Relaxed point defects in Sr2Cu2MgO2S2 (I4/mmm)

Each is one defect in a periodic cell, named by the atoms that it adds and removes. Nearby atoms may have rearranged, and its site needn't be the most stable one. Unless it was free, the lattice is the bulk crystal's, which may come from another functional.

One O vacancy (Cu18Mg9O17S18Sr18, charge +2), relaxed in r2SCAN:
80
Lattice="12.0003 0 0 0 12.0003 0 6.0001 6.0001 8.7922" pbc="T T T"
Mg 8.008 0.016 0
O 1.889 0.206 0.002
O 10.108 0.204 -0.001
O 4.031 2.002 0.001
O 7.967 2.001 0.001
Mg 3.99 3.988 0
O 5.999 4.024 0.002
Mg 8.009 3.987 0.001
Mg 12 4.175 0.006
O 3.937 5.972 0.002
O 8.061 5.971 0.003
O 5.999 8.001 0.001
Mg 8.005 8.002 0.002
O 9.997 8.002 0.003
Mg 11.999 8.001 0
O 3.937 10.032 0.002
O 8.063 10.032 0
Sr 6 2.007 1.619
Sr 2.006 6.035 1.644
Sr 5.994 5.995 1.618
Sr 9.987 6.033 1.648
Sr 2.003 9.978 1.638
Sr 5.995 10.013 1.616
Sr 9.991 9.98 1.645
Sr 2.14 2.004 1.741
Sr 9.848 2.005 1.739
S 12.005 3.96 2.961
S 12.002 7.998 3.037
S 12.003 12.039 2.965
S 4.015 4.015 3.07
S 7.994 4.015 3.073
S 4.005 8 3.068
S 8.001 7.999 3.064
S 4.016 11.983 3.065
S 7.992 11.982 3.069
Cu 6.005 4.029 4.41
Cu 10.055 4.009 4.389
Cu 13.965 4.011 4.386
Cu 4.033 5.993 4.406
Cu 7.944 5.994 4.404
Cu 11.994 5.974 4.384
Cu 6.004 8.009 4.392
Cu 10.035 8.011 4.373
Cu 13.975 8.008 4.371
Cu 4.029 10.008 4.405
Cu 7.949 10.003 4.403
Cu 11.994 10.02 4.386
Cu 6.004 11.985 4.406
Cu 10.05 12.001 4.39
Cu 13.969 11.997 4.387
Cu 4.024 13.995 4.421
Cu 7.965 13.993 4.42
Cu 11.994 13.995 4.402
S 10.005 5.988 5.72
S 13.984 5.989 5.724
S 10.006 10.022 5.724
S 13.982 10.02 5.727
S 9.998 14.004 5.729
S 13.993 14.004 5.725
S 5.994 6.043 5.834
S 5.995 9.966 5.83
S 5.997 14.005 5.757
Sr 8.155 7.996 7.051
Sr 15.853 8.001 7.052
Sr 8.013 12.025 7.148
Sr 8.017 15.971 7.147
Sr 15.988 15.966 7.147
Sr 12 7.997 7.173
Sr 12.004 11.99 7.176
Sr 15.99 12.028 7.153
Sr 12.003 16.008 7.176
Mg 9.989 6.016 8.791
O 7.89 9.799 8.791
O 16.109 9.8 8.79
O 5.999 12.051 8.79
O 8 14.001 8.79
Mg 9.992 14.002 8.791
O 5.998 15.951 8.789
Mg 5.999 17.828 8.78
O 11.999 17.98 8.791

One O vacancy (Cu18Mg9O17S18Sr18, charge +1, atomic moments summing to 0.3 μB), relaxed in r2SCAN:
80
Lattice="12.0003 0 0 0 12.0003 0 6.0001 6.0001 8.7922" pbc="T T T"
O 1.955 0.099 0.002
O 10.043 0.099 0
O 7.979 2.002 0.006
O 1.955 3.905 0
Mg 3.998 3.997 0.002
O 5.999 4.013 0.002
Mg 8 3.997 0.006
Mg 11.999 4.084 0.002
O 3.967 5.988 0
O 8.031 5.988 0.002
O 11.999 6.02 0.001
Mg -0.001 8.002 0
O 5.999 8.002 0
Mg 8.004 8.002 0.004
O 10.001 8.002 0.002
O 8.031 10.016 0.001
Sr 5.996 2.005 1.621
Sr 2.001 6.019 1.627
Sr 5.995 6.003 1.617
Sr 9.992 6.019 1.631
Sr 2.001 9.995 1.624
Sr 5.995 10.01 1.614
Sr 9.992 9.995 1.628
Sr 2.092 2 1.688
Sr 9.898 2 1.691
S 12.008 3.98 2.998
S 12.005 8 3.034
S 12.006 12.023 2.994
S 4.009 4.004 3.053
S 7.999 4.008 3.058
S 4.003 8.001 3.056
S 8.005 8.001 3.055
S 4.01 11.997 3.055
S 7.998 11.992 3.061
Cu 6.003 4.022 4.409
Cu 10.039 4.004 4.393
Cu 13.986 4.009 4.392
Cu 4.012 5.994 4.401
Cu 7.96 6 4.399
Cu 11.996 5.981 4.384
Cu 6.006 8.006 4.397
Cu 10.031 8.006 4.379
Cu 13.984 8.004 4.376
Cu 4.016 10.009 4.4
Cu 7.959 10.002 4.398
Cu 11.996 10.021 4.385
Cu 6.002 11.982 4.407
Cu 10.04 12.003 4.395
Cu 13.982 11.995 4.391
Cu 4.015 13.999 4.416
Cu 7.968 13.997 4.414
Cu 11.993 13.998 4.395
S 10 5.996 5.735
S 13.989 5.999 5.74
S 10.001 10.011 5.732
S 13.989 10.007 5.737
S 9.994 14.003 5.738
S 13.995 14.003 5.736
S 5.991 6.023 5.795
S 5.992 9.981 5.799
S 5.994 14.003 5.759
Sr 8.101 8.004 7.102
Sr 15.906 8.004 7.104
Sr 12.002 7.999 7.172
Sr 8.007 12.009 7.165
Sr 12.004 11.994 7.179
Sr 15.997 12.009 7.168
Sr 8.007 15.985 7.161
Sr 12.004 16.001 7.176
Sr 15.997 15.985 7.165
Mg 9.998 6.007 8.787
Mg 14.001 6.007 8.791
O 10.02 8.002 8.786
O 16.043 9.905 8.79
O 7.998 14.002 8.791
Mg 9.994 14.002 8.789
O 6 15.984 8.791
O 9.967 16.016 8.791
Mg 5.999 17.919 8.789
O 11.999 17.99 8.79

One S vacancy (Cu18Mg9O18S17Sr18, charge +2), loosely relaxed in r2SCAN:
80
Lattice="12.0003 0 0 0 12.0003 0 6.0001 6.0001 8.7922" pbc="T T T"
Mg 12.003 3.992 0.043
O 12.002 5.998 0.027
Mg 12.003 8.005 0.037
Mg 3.997 11.999 0.041
O 6.003 12.001 0.022
Mg 8.01 11.998 0.046
O 12.002 1.984 0.077
O 12.002 10.012 0.077
O 1.99 11.999 0.073
O 10.018 11.997 0.074
Sr 2.043 2.04 1.609
Sr 5.999 2.032 1.616
Sr 9.958 2.039 1.61
Sr 2.028 6.001 1.608
Sr 6.001 5.999 1.572
Sr 9.965 6.001 1.609
Sr 2.041 9.963 1.609
Sr 6.001 9.975 1.606
Sr 9.959 9.962 1.613
S 4.016 4.011 3.034
S 7.992 4.009 3.038
S 12.003 4.023 2.957
S 4.016 7.983 3.033
S 7.993 7.983 3.038
S 12.006 7.972 2.966
S 4.03 11.996 2.965
S 7.974 12 2.961
Cu 6.003 4.04 4.397
Cu 9.957 4.1 4.395
Cu 14.054 4.093 4.401
Cu 4.038 5.997 4.403
Cu 7.96 5.996 4.399
Cu 11.998 5.998 4.373
Cu 9.949 7.908 4.401
Cu 14.067 7.915 4.408
Cu 6.004 7.96 4.4
Cu 4.086 9.935 4.409
Cu 7.907 9.949 4.399
Cu 5.998 12.001 4.375
Cu 7.899 14.044 4.395
Cu 4.094 14.054 4.4
Cu 9.563 12.002 4.547
Cu 12.001 14.435 4.547
Cu 11.999 9.561 4.555
Cu 14.443 12.003 4.556
S 10.028 10.039 5.62
S 13.968 10.035 5.621
S 10.035 13.964 5.621
S 13.967 13.97 5.623
S 6 6 5.816
S 10.004 6.003 5.763
S 13.997 6.002 5.759
S 6 10.001 5.757
S 5.999 13.999 5.759
Sr 12.002 11.994 7.11
Sr 8.012 7.999 7.177
Sr 12.009 7.956 7.21
Sr 15.998 8 7.186
Sr 7.96 11.998 7.217
Sr 16.052 11.999 7.214
Sr 8.009 15.987 7.171
Sr 12.006 16.036 7.217
Sr 16.006 15.984 7.175
Mg 6.003 5.999 8.697
O 12.003 9.996 8.748
O 10.002 11.998 8.747
O 14.002 11.997 8.743
O 12.002 13.996 8.746
O 9.999 8.006 8.77
O 14.007 8.004 8.772
O 8.009 9.99 8.77
Mg 10.014 10.01 8.762
Mg 13.991 10.007 8.764
O 15.996 9.992 8.77
O 8.009 14.007 8.775
Mg 10.014 13.987 8.759
Mg 13.991 13.986 8.763
O 15.995 14.006 8.775
O 9.995 15.992 8.77
O 14.013 15.992 8.768

One S vacancy (Cu18Mg9O18S17Sr18, charge -2, atomic moments summing to 0.9 μB), relaxed in r2SCAN:
80
Lattice="12.0003 0 0 0 12.0003 0 6.0001 6.0001 8.7922" pbc="T T T"
O 12 1.964 0.035
O 1.994 3.972 0.047
O 10.009 3.97 0.043
Mg 12.002 3.96 0.046
O 12.001 5.958 0.024
O 4.012 9.98 0.031
O 7.992 9.979 0.033
O 1.996 7.957 0.057
O 10.005 7.959 0.052
Mg 12.001 7.961 0.084
Mg 12.002 11.95 0.135
Sr 5.999 1.976 1.588
Sr 2.004 5.971 1.648
Sr 5.997 5.978 1.554
Sr 9.992 5.972 1.646
Sr 5.998 9.973 1.619
Sr 2.013 1.942 1.651
Sr 9.994 1.94 1.66
Sr 2.014 9.967 1.686
Sr 9.982 9.971 1.69
Cu 11.992 11.89 3.045
S 4.068 11.979 3.049
S 12.003 3.925 3.11
S 4.012 3.959 3.054
S 8 3.96 3.058
S 12.005 7.931 3.062
S 4.019 7.957 3.054
S 7.991 7.957 3.061
S 7.947 11.98 3.052
Cu 10.013 3.949 4.446
Cu 6.011 3.968 4.402
Cu 14.009 3.955 4.433
Cu 3.981 5.965 4.404
Cu 7.99 5.965 4.406
Cu 11.98 5.96 4.383
Cu 6.008 7.995 4.392
Cu 13.98 8.046 4.416
Cu 10.043 8.054 4.418
Cu 4.003 9.993 4.428
Cu 7.99 9.995 4.43
Cu 6.013 11.984 4.397
Cu 10.047 12.113 4.384
Cu 13.986 12.068 4.364
Cu 12.071 13.824 4.375
Cu 3.974 13.94 4.432
Cu 8.016 13.951 4.433
S 5.992 5.973 5.744
S 9.981 5.987 5.761
S 14.002 5.986 5.761
S 5.996 9.969 5.782
S 9.922 9.999 5.776
S 14.073 9.996 5.772
S 5.995 13.977 5.775
S 9.917 14.052 5.893
S 14.076 14.061 5.893
Sr 12.004 8.007 7.112
Sr 12.003 11.952 7.05
Sr 7.986 7.969 7.198
Sr 16.019 7.967 7.198
Sr 7.991 11.966 7.195
Sr 16.022 11.966 7.194
Sr 7.97 15.982 7.229
Sr 12.004 15.976 7.172
Sr 16.033 15.983 7.227
Mg 9.991 9.972 8.734
Mg 14.011 9.972 8.742
O 12.002 5.981 8.752
O 10.01 7.975 8.784
O 13.998 7.976 8.785
O 12.001 9.974 8.751
O 9.997 11.97 8.783
O 14.004 11.969 8.781
Mg 9.995 13.976 8.759
O 12.001 13.973 8.77
Mg 14.007 13.975 8.762
O 5.999 15.949 8.785
O 8.016 17.974 8.775
Mg 10.007 17.976 8.774
Mg 13.996 17.976 8.777
O 15.99 17.973 8.78

One S vacancy (Cu18Mg9O18S17Sr18, charge +1, atomic moments summing to 0.4 μB), relaxed in r2SCAN:
80
Lattice="12.0003 0 0 0 12.0003 0 6.0001 6.0001 8.7922" pbc="T T T"
O 12.002 1.987 0.034
Mg 0.002 3.995 0.004
Mg 4.007 4.004 0.011
Mg 7.998 4.003 0.013
O 12 5.998 0.016
Mg 0.001 8.001 0.003
Mg 4.007 7.994 0.01
Mg 7.996 7.994 0.012
O 12.002 10.009 0.027
O 1.992 11.999 0.028
Mg 4 12 0.003
O 6.002 12.001 0.016
Mg 8.006 11.999 0.006
O 10.014 11.999 0.034
Sr 2.018 2.016 1.606
Sr 5.997 2.008 1.613
Sr 9.983 2.017 1.608
Sr 2.002 6.003 1.61
Sr 5.999 6.004 1.617
Sr 9.992 6.003 1.612
Sr 2.016 9.984 1.604
Sr 5.998 9.998 1.61
Sr 9.985 9.984 1.606
S 4.014 4.002 3.038
S 7.999 4.002 3.039
S 4.013 7.989 3.038
S 8 7.988 3.039
S 12.008 3.946 3.051
S 12.007 8.043 3.052
S 3.955 11.996 3.052
S 8.053 11.993 3.052
Cu 6.008 4.015 4.392
Cu 14.016 4.043 4.392
Cu 10.009 4.05 4.389
Cu 4.005 5.993 4.392
Cu 7.985 5.993 4.391
Cu 11.995 5.994 4.389
Cu 6.007 7.993 4.391
Cu 10.006 7.962 4.391
Cu 14.016 7.966 4.394
Cu 4.033 9.986 4.395
Cu 7.956 9.986 4.392
Cu 12.003 10.075 4.441
Cu 6.006 12.004 4.389
Cu 10.094 11.998 4.438
Cu 13.928 11.999 4.442
Cu 12.003 13.907 4.438
Cu 4.037 13.997 4.395
Cu 7.95 13.994 4.389
S 5.997 10.002 5.749
S 10.014 10.015 5.675
S 13.985 10.016 5.681
S 10.014 13.989 5.671
S 13.984 13.987 5.677
S 5.997 6.002 5.778
S 9.996 6.003 5.754
S 13.998 6.003 5.75
S 5.998 14.005 5.753
Sr 8.02 8.012 7.172
Sr 12.004 7.997 7.182
Sr 15.989 8.012 7.178
Sr 8.007 11.996 7.183
Sr 12.005 11.995 7.182
Sr 16.005 11.997 7.183
Sr 8.021 15.98 7.169
Sr 12.002 15.995 7.183
Sr 15.99 15.981 7.173
Mg 6.001 6 8.67
O 9.999 8.002 8.782
O 14.004 8.002 8.782
O 8.004 9.997 8.783
O 12.002 10 8.786
O 15.999 9.996 8.782
O 10.004 11.999 8.783
O 14.002 11.999 8.785
O 8.003 14.001 8.784
O 12.002 13.998 8.782
O 15.999 14.002 8.783
O 9.999 15.998 8.785
O 14.004 15.997 8.782

One S vacancy (Cu18Mg9O18S17Sr18, charge -1, atomic moments summing to 0.5 μB), loosely relaxed in r2SCAN:
80
Lattice="12.0003 0 0 0 12.0003 0 6.0001 6.0001 8.7922" pbc="T T T"
O 1.994 3.967 0.047
O 10.005 3.968 0.031
O 11.996 5.961 0.02
O 1.994 7.965 0.046
Mg 7.999 7.965 0.009
O 9.998 7.971 0.029
O 4.013 9.977 0.03
O 8.012 9.969 0.008
O 11.995 9.965 0.046
Mg 8.008 11.974 0.002
O 12.003 1.963 0.053
Mg 12.002 3.962 0.056
Mg 12 7.964 0.086
O 10.013 11.966 0.062
Mg 12.021 11.965 0.081
Sr 6.009 1.986 1.58
Sr 2.003 5.973 1.637
Sr 5.993 5.974 1.561
Sr 9.991 5.971 1.643
Sr 6.006 9.968 1.609
Sr 2.015 1.956 1.658
Sr 9.982 1.971 1.65
Sr 2.033 9.948 1.676
Sr 10.011 9.976 1.701
S 4.021 3.968 3.038
S 7.992 7.957 3.038
S 4.087 11.972 3.012
S 11.996 3.948 3.081
S 7.992 3.971 3.057
S 4.027 7.946 3.054
S 12.002 7.931 3.051
S 7.981 11.982 3.058
Cu 12.071 11.907 3.252
Cu 6.005 3.984 4.4
Cu 9.987 4.001 4.441
Cu 14.022 4.001 4.423
Cu 4 5.961 4.406
Cu 7.986 5.981 4.408
Cu 11.987 5.971 4.375
Cu 6.02 7.973 4.396
Cu 10.038 8.046 4.416
Cu 13.972 7.999 4.407
Cu 4.046 9.931 4.438
Cu 7.98 9.963 4.428
Cu 14.209 11.922 4.429
Cu 6.022 11.981 4.389
Cu 9.998 12.111 4.4
Cu 4.027 13.973 4.418
Cu 7.969 13.975 4.428
Cu 11.791 13.962 4.419
S 9.93 10.018 5.744
S 14.061 9.979 5.741
S 13.954 13.958 5.678
S 5.993 5.972 5.768
S 9.985 5.993 5.76
S 14.014 5.968 5.77
S 6 9.973 5.776
S 5.975 13.98 5.778
S 9.877 14.068 5.893
Sr 11.997 8.009 7.115
Sr 11.991 11.94 7.065
Sr 8.006 7.981 7.196
Sr 16.019 7.97 7.203
Sr 7.987 11.961 7.196
Sr 16.017 11.964 7.205
Sr 7.974 15.987 7.228
Sr 12.002 15.978 7.179
Sr 16.017 15.963 7.223
Mg 9.993 9.974 8.74
Mg 14.007 9.976 8.738
Mg 9.997 13.972 8.745
O 10.009 7.976 8.789
O 14.004 7.976 8.767
O 12.002 9.977 8.751
O 10 11.97 8.776
O 13.999 11.971 8.77
O 12.003 13.969 8.758
O 8.017 17.976 8.785
Mg 10.012 17.976 8.79
O 12.012 17.981 8.767

One S vacancy (Cu18Mg9O18S17Sr18, charge -3, atomic moments summing to 0.5 μB), loosely relaxed in r2SCAN:
80
Lattice="12.0003 0 0 0 12.0003 0 6.0001 6.0001 8.7922" pbc="T T T"
O 4.013 1.966 0.015
O 1.989 3.968 0.048
O 10.004 3.973 0.038
Mg 12.001 3.962 0.023
O 11.99 5.958 0.003
O 1.978 7.956 0.111
O 10 7.96 0.079
Mg 11.993 7.96 0.083
O 4.014 9.985 0.077
O 7.998 9.983 0.06
Mg 12.015 11.941 0.22
Sr 5.991 5.972 1.538
Sr 1.995 1.901 1.643
Sr 10.033 1.923 1.645
Sr 6.006 1.976 1.593
Sr 1.996 5.965 1.641
Sr 9.989 5.965 1.647
Sr 6.006 9.978 1.627
Sr 1.998 9.976 1.701
Sr 10.022 10.015 1.721
S 7.993 7.961 3.049
Cu 11.998 11.911 2.958
S 4.102 11.976 3.047
S 12.015 3.947 3.096
S 4.011 3.954 3.056
S 8.01 3.963 3.052
S 11.995 7.911 3.064
S 4.018 7.953 3.063
S 7.981 11.983 3.091
Cu 13.988 11.962 4.311
Cu 10.121 12.43 4.327
Cu 12.169 13.809 4.347
Cu 14.005 3.919 4.426
Cu 6.017 3.962 4.393
Cu 11.973 5.95 4.402
Cu 3.97 5.952 4.402
Cu 7.996 5.97 4.394
Cu 6.016 8.001 4.384
Cu 10.033 8.034 4.429
Cu 13.974 8.023 4.419
Cu 4.004 9.995 4.425
Cu 8.021 10.003 4.442
Cu 6.037 11.993 4.396
Cu 3.941 13.924 4.436
Cu 8.006 13.995 4.443
Cu 10.065 3.831 4.472
S 5.984 5.977 5.711
S 9.982 5.968 5.749
S 13.996 5.978 5.765
S 9.908 9.942 5.834
S 5.993 9.973 5.776
S 14.078 9.989 5.779
S 5.969 13.972 5.767
S 14.076 14.069 5.917
S 9.788 14.111 6.055
Sr 11.974 11.964 7.005
Sr 11.994 8.006 7.113
Sr 7.975 7.95 7.19
Sr 16.033 7.956 7.196
Sr 7.99 11.97 7.195
Sr 16.007 11.97 7.193
Sr 7.936 16.01 7.228
Sr 11.99 15.961 7.189
Sr 16.038 15.989 7.231
O 8.028 5.974 8.711
O 12.008 5.984 8.745
O 15.986 5.973 8.744
Mg 9.984 9.963 8.714
O 11.998 9.973 8.749
Mg 14.006 9.972 8.727
O 5.991 15.937 8.737
O 6 7.974 8.776
O 13.996 7.976 8.787
O 9.994 11.967 8.786
O 13.997 11.97 8.778
Mg 9.972 13.985 8.757
O 11.995 13.969 8.78
Mg 14.005 13.981 8.771
Mg 10.01 17.97 8.782
Mg 14.001 17.976 8.775

One Sr vacancy (Cu18Mg9O18S18Sr17, charge -2), loosely relaxed in r2SCAN:
80
Lattice="12.0003 0 0 0 12.0003 0 6.0001 6.0001 8.7922" pbc="T T T"
Mg 11.999 12.002 0.01
O 5.998 3.897 0.093
O 3.894 6 0.092
O 8.103 6 0.095
O 5.998 8.106 0.093
Sr 5.998 6 1.351
Sr 2.01 2.019 1.601
Sr 5.993 2.01 1.615
Sr 9.981 2.018 1.601
Sr 2.003 6.006 1.612
Sr 9.989 6.005 1.618
Sr 2.009 9.99 1.601
Sr 5.994 9.995 1.615
Sr 9.982 9.993 1.603
S 12.004 11.999 3.004
S 3.999 3.99 3.063
S 8.008 3.991 3.064
S 12.004 3.982 3.056
S 3.999 8.001 3.063
S 8.01 8 3.064
S 12.002 8.012 3.056
S 3.988 11.996 3.058
S 8.019 11.995 3.056
Cu 6.005 4.034 4.361
Cu 10.004 3.98 4.415
Cu 14.014 3.987 4.417
Cu 4.013 5.994 4.362
Cu 7.964 5.994 4.363
Cu 11.989 5.994 4.4
Cu 6.005 7.982 4.36
Cu 10.007 8.032 4.414
Cu 14.01 8.028 4.414
Cu 3.971 9.991 4.416
Cu 8.014 9.987 4.417
Cu 6.01 12.009 4.4
Cu 3.965 13.995 4.414
Cu 8.019 13.998 4.415
Cu 11.996 10.08 4.471
Cu 10.099 12.004 4.477
Cu 13.922 12.006 4.469
Cu 11.996 13.917 4.471
S 5.993 6.005 5.77
S 9.995 6.005 5.75
S 13.989 6.005 5.752
S 5.994 10.009 5.75
S 9.988 9.996 5.771
S 14.002 9.995 5.77
S 5.995 14.004 5.75
S 9.988 14.01 5.771
S 14.001 14.013 5.771
Sr 8.003 7.998 7.16
Sr 12.001 8.037 7.178
Sr 16.003 7.998 7.161
Sr 8.042 11.997 7.176
Sr 15.96 11.999 7.177
Sr 8.004 15.996 7.161
Sr 12.001 15.957 7.176
Sr 16.002 15.996 7.161
Mg 10.035 10.036 8.692
Mg 13.961 10.037 8.69
Mg 10.033 13.965 8.695
Mg 13.963 13.963 8.693
O 7.997 6.001 8.788
Mg 10.002 6 8.759
O 11.999 5.999 8.784
Mg 13.996 6 8.758
O 16.001 6.001 8.788
O 5.999 7.999 8.788
O 9.978 7.996 8.753
O 14.02 7.996 8.752
Mg 5.998 10.004 8.757
O 7.995 9.979 8.753
O 16.002 9.981 8.753
O 5.997 12.001 8.784
Mg 5.998 13.998 8.759
O 7.994 14.022 8.754
O 16.002 14.022 8.757
O 5.999 16.003 8.787
O 9.978 16.005 8.756
O 14.02 16.003 8.754

One Cu vacancy (Cu17Mg9O18S18Sr18, charge -1), loosely relaxed in r2SCAN:
80
Lattice="12.0003 0 0 0 12.0003 0 6.0001 6.0001 8.7922" pbc="T T T"
O 3.997 1.999 0.014
O 8.005 2 0.015
O 12.002 2 0.023
O 2 3.995 0.015
O 10.002 3.998 0.015
Mg 12.001 4.007 0.043
O 1.996 8 0.012
O 10.006 8.001 0.014
O 2.001 12.006 0.018
Mg 8.003 11.998 0
O 10.003 12.003 0.017
Mg 12.002 11.994 0.037
Sr 5.997 2.004 1.616
Sr 2.005 6.007 1.619
Sr 5.997 6.01 1.589
Sr 9.991 6.009 1.621
Sr 2.002 9.998 1.62
Sr 6 9.995 1.588
Sr 9.993 9.999 1.62
Sr 1.964 2.007 1.677
Sr 10.029 2.006 1.673
S 4.008 4.001 3.036
S 7.998 4.002 3.034
S 12.009 4.043 3.024
S 4.012 7.994 3.039
S 8.002 7.996 3.039
S 12.008 7.998 3.042
S 12.001 11.936 3.02
S 4.011 11.985 3.036
S 8.003 11.987 3.038
Cu 6.006 4.006 4.383
Cu 10.056 3.958 4.398
Cu 13.962 3.967 4.399
Cu 3.983 5.98 4.393
Cu 7.999 5.985 4.393
Cu 11.992 5.982 4.383
Cu 6.01 8.007 4.394
Cu 10.011 8.008 4.404
Cu 14.01 8.009 4.402
Cu 3.985 9.999 4.395
Cu 8.001 10 4.395
Cu 11.993 10 4.384
Cu 6.008 12.009 4.384
Cu 10.059 12.054 4.399
Cu 13.959 12.053 4.388
Cu 3.999 13.984 4.405
Cu 8.002 13.994 4.403
S 5.995 6.01 5.748
S 5.995 9.999 5.747
S 5.999 14.006 5.744
S 9.986 6.01 5.752
S 14.004 6.014 5.754
S 9.985 9.998 5.755
S 14.006 9.999 5.755
S 9.935 14.007 5.765
S 14.065 14.003 5.761
Sr 12.007 12.025 7.11
Sr 12.004 15.968 7.114
Sr 7.998 7.996 7.199
Sr 12.004 7.994 7.172
Sr 16.011 7.997 7.201
Sr 7.999 11.99 7.168
Sr 16.009 11.992 7.17
Sr 8.002 16.006 7.17
Sr 16.01 16.003 7.169
O 12.002 5.998 8.777
Mg 9.999 10.001 8.791
O 12.001 10.004 8.772
Mg 14.003 10.002 8.79
O 6.001 12.006 8.776
O 10.005 12 8.77
O 13.997 12.001 8.772
Mg 6.001 14 8.789
Mg 9.994 13.999 8.75
O 12.001 13.999 8.762
Mg 14.008 14 8.75
O 6.001 15.995 8.776
O 10.005 15.998 8.774
O 13.998 15.999 8.772
Mg 10.001 17.998 8.791

One Mg vacancy (Cu18Mg8O18S18Sr18, charge -2), loosely relaxed in r2SCAN:
80
Lattice="12.0003 0 0 0 12.0003 0 6.0001 6.0001 8.7922" pbc="T T T"
O 9.866 0.002 0
O 7.962 2.01 0.002
O -0.001 2.132 0
O 2.006 4.034 -0.001
O 9.988 4.035 0
Mg 11.997 4.046 0.001
O 7.988 6.001 0.001
O 7.961 9.992 0
Sr 10.104 1.895 1.547
Sr 1.883 10.115 1.545
Sr 10.106 10.112 1.543
Sr 1.886 1.893 1.55
Sr 5.99 2.01 1.619
Sr 2.002 6.005 1.619
Sr 5.992 6.006 1.605
Sr 9.989 6.005 1.618
Sr 5.991 9.997 1.619
S 3.989 3.98 3.005
S 8.018 3.98 3.003
S 3.988 8.012 3.007
S 8.019 8.011 3.004
S 12.003 3.998 3.054
S 12.002 7.989 3.059
S 4.009 11.995 3.06
S 8.001 11.996 3.053
S 12.002 11.997 3.196
Cu 6.008 3.968 4.356
Cu 9.989 3.991 4.393
Cu 14.022 3.991 4.391
Cu 3.953 5.991 4.359
Cu 8.028 5.99 4.357
Cu 11.985 5.988 4.394
Cu 6.007 8.046 4.357
Cu 9.989 8.023 4.396
Cu 14.022 8.024 4.395
Cu 3.974 9.977 4.395
Cu 8.006 9.978 4.391
Cu 11.987 9.955 4.43
Cu 6.012 12.012 4.395
Cu 9.968 12.009 4.431
Cu 14.043 12.012 4.429
Cu 3.975 14.01 4.397
Cu 8.007 14.01 4.394
Cu 11.989 14.033 4.432
S 5.993 6.004 5.593
S 9.994 6.005 5.735
S 13.987 6.005 5.73
S 5.993 10.01 5.73
S 5.994 14.004 5.735
S 9.977 9.99 5.783
S 14.007 9.991 5.781
S 9.978 14.021 5.784
S 14.006 14.021 5.783
Sr 7.89 7.889 7.237
Sr 16.111 7.886 7.241
Sr 12.005 8.003 7.169
Sr 8.008 11.995 7.17
Sr 12.004 11.995 7.183
Sr 15.993 11.995 7.17
Sr 12.003 15.992 7.169
Sr 7.894 16.106 7.244
Sr 16.108 16.109 7.244
O 8.128 6.003 8.787
Mg 10.043 6 8.79
O 11.997 6.001 8.79
Mg 13.952 6.001 8.791
O 10.032 8.009 8.787
Mg 9.985 9.988 8.79
O 11.997 10.009 8.791
Mg 14.01 9.988 8.791
O 5.998 12.001 8.79
O 10.007 12 8.788
Mg 5.998 13.956 8.789
O 8.007 13.965 8.788
Mg 9.986 14.012 8.79
O 11.998 13.992 8.788
Mg 14.01 14.013 8.79
O 15.989 13.964 8.789
O 5.998 15.87 8.786
O 10.034 15.991 8.787

One interstitial O atom (Cu18Mg9O19S18Sr18, charge -2), loosely relaxed in r2SCAN:
82
Lattice="12.0003 0 0 0 12.0003 0 6.0001 6.0001 8.7922" pbc="T T T"
O 4.016 2.006 0.04
O 12.003 2.006 0.038
O 2.009 4.015 0.043
O 6.027 4.004 0.035
O 9.991 4.004 0.04
O 4.009 6.024 0.035
O 12.013 6.025 0.029
O 0.013 9.988 0.017
O 4.003 9.989 0.031
O 2.007 12 0.029
O 6.025 12.006 0.036
O 9.989 12.012 0.033
Mg 11.978 11.977 0.046
Mg 4.04 4.036 0.083
Mg 11.979 4.035 0.067
Mg 4.037 11.976 0.064
Sr 2.009 2.007 1.621
Sr 6.016 2.008 1.623
Sr 9.995 2.001 1.616
Sr 2.007 6.03 1.618
Sr 6.223 6.231 1.597
Sr 9.81 6.223 1.571
O 8.025 8.031 1.649
Sr 6.216 9.805 1.572
Sr 9.81 9.819 1.557
Sr 1.998 9.998 1.609
S 4.037 4.022 3.021
S 8.017 4.003 2.997
S 12.007 4.021 3.016
S 4.011 8.009 2.99
S 11.994 8.007 2.997
S 4.033 11.986 3.013
S 8.015 11.981 2.996
S 12.003 11.984 3.015
S 7.977 7.981 4.317
Cu 10.061 4.018 4.375
Cu 6.064 4.091 4.389
Cu 14.035 4.052 4.352
Cu 8.139 5.738 4.43
Cu 4.055 6.011 4.376
Cu 11.968 6.024 4.381
Cu 10.239 8.024 4.439
Cu 14.012 8.023 4.402
Cu 4.044 10.017 4.376
Cu 11.971 9.997 4.383
Cu 8.091 10.239 4.449
Cu 6.048 11.938 4.383
Cu 10.039 11.971 4.377
Cu 14.025 11.989 4.357
Cu 4.018 13.997 4.352
Cu 7.997 13.979 4.401
Cu 11.972 13.991 4.358
Cu 5.724 8.027 4.479
S 13.996 14.01 5.64
S 14.002 6.055 5.685
S 14.003 9.983 5.691
S 6.033 14.005 5.675
S 9.965 14.002 5.691
S 5.902 5.923 5.876
S 10.105 5.92 5.873
S 5.913 10.102 5.873
S 10.093 10.092 5.875
Sr 12.004 11.992 7.137
Sr 16.019 11.988 7.124
Sr 11.997 16.01 7.12
Sr 16.018 16.015 7.106
Sr 8.008 8.004 7.189
Sr 11.999 8.005 7.21
Sr 16.021 8.012 7.205
Sr 8.011 11.982 7.201
Sr 8.016 16.018 7.194
O 14.01 11.961 8.541
O 11.963 14.004 8.529
Mg 14.011 14.012 8.547
O 16.059 14.007 8.511
O 14.009 16.057 8.504
Mg 14.008 6.011 8.718
Mg 14.009 10.004 8.743
Mg 6.015 14.007 8.707
O 8.01 14.005 8.739
Mg 10.006 14.007 8.733
O 14.008 8.007 8.754
